Relaxed point defects in LaTeKSe (R3m)

Each is one defect in a periodic cell, named by the atoms that it adds and removes. Nearby atoms may have rearranged, and its site needn't be the most stable one. Unless it was free, the lattice is the bulk crystal's, which may come from another functional.

One Se vacancy (K16La16Se15Te16, net moment 1 μB), relaxed in r2SCAN+rVV10:
63
Lattice="9.0841 -5.2447 -7.8259 0 10.4895 -7.8259 18.1683 10.4895 -7.8259" pbc="T T T"
K 24.986 14.426 -19.818
Te 13.603 7.854 -17.58
Te 22.734 7.854 -17.58
Te 18.168 15.761 -17.58
Te 18.168 7.894 -17.512
Te 15.921 11.787 -17.512
Te 20.416 11.787 -17.512
La 15.786 9.114 -15.749
La 20.55 9.114 -15.749
La 22.715 13.114 -15.668
La 18.168 13.24 -15.749
Se 11.354 6.555 -14.131
Se 15.891 6.579 -14.127
Se 20.445 6.579 -14.127
Se 24.983 6.555 -14.131
Se 13.643 10.473 -14.127
Se 22.693 10.473 -14.127
Se 15.92 14.417 -14.127
Se 20.416 14.417 -14.127
Se 18.168 18.358 -14.131
K 11.35 3.936 -11.992
K 15.885 3.925 -12.002
K 20.451 3.925 -12.002
K 18.168 7.835 -11.995
K 9.084 7.861 -11.992
K 13.61 7.858 -11.994
K 22.726 7.858 -11.994
K 11.342 11.795 -12.002
K 15.87 11.817 -11.995
K 20.467 11.817 -11.995
K 13.625 15.749 -12.002
K 18.168 15.752 -11.994
Te 9.084 -2.629 -9.742
Te 6.808 1.309 -9.715
Te 11.36 1.309 -9.715
Te 4.537 5.242 -9.715
Te 9.084 5.245 -9.719
Te 13.631 5.242 -9.715
Te 2.266 9.181 -9.742
Te 6.813 9.184 -9.715
Te 11.355 9.184 -9.715
Te 15.903 9.181 -9.742
La 6.834 -1.31 -7.842
La 11.334 -1.31 -7.842
La 9.084 2.627 -7.846
La 13.622 2.625 -7.842
La 2.283 6.574 -7.842
La 6.817 6.554 -7.846
La 11.351 6.554 -7.846
La 15.886 6.574 -7.842
La 4.533 10.47 -7.842
La 9.084 10.484 -7.842
La 13.636 10.47 -7.842
La 18.168 10.489 -7.847
Se 9.084 -0.002 -6.29
Se 6.81 3.932 -6.291
Se 11.358 3.932 -6.291
Se 4.54 7.868 -6.29
Se 9.084 7.871 -6.291
Se 13.628 7.868 -6.29
K 6.826 1.305 -4.176
K 9.084 5.245 -4.175
K 4.543 5.259 -4.176
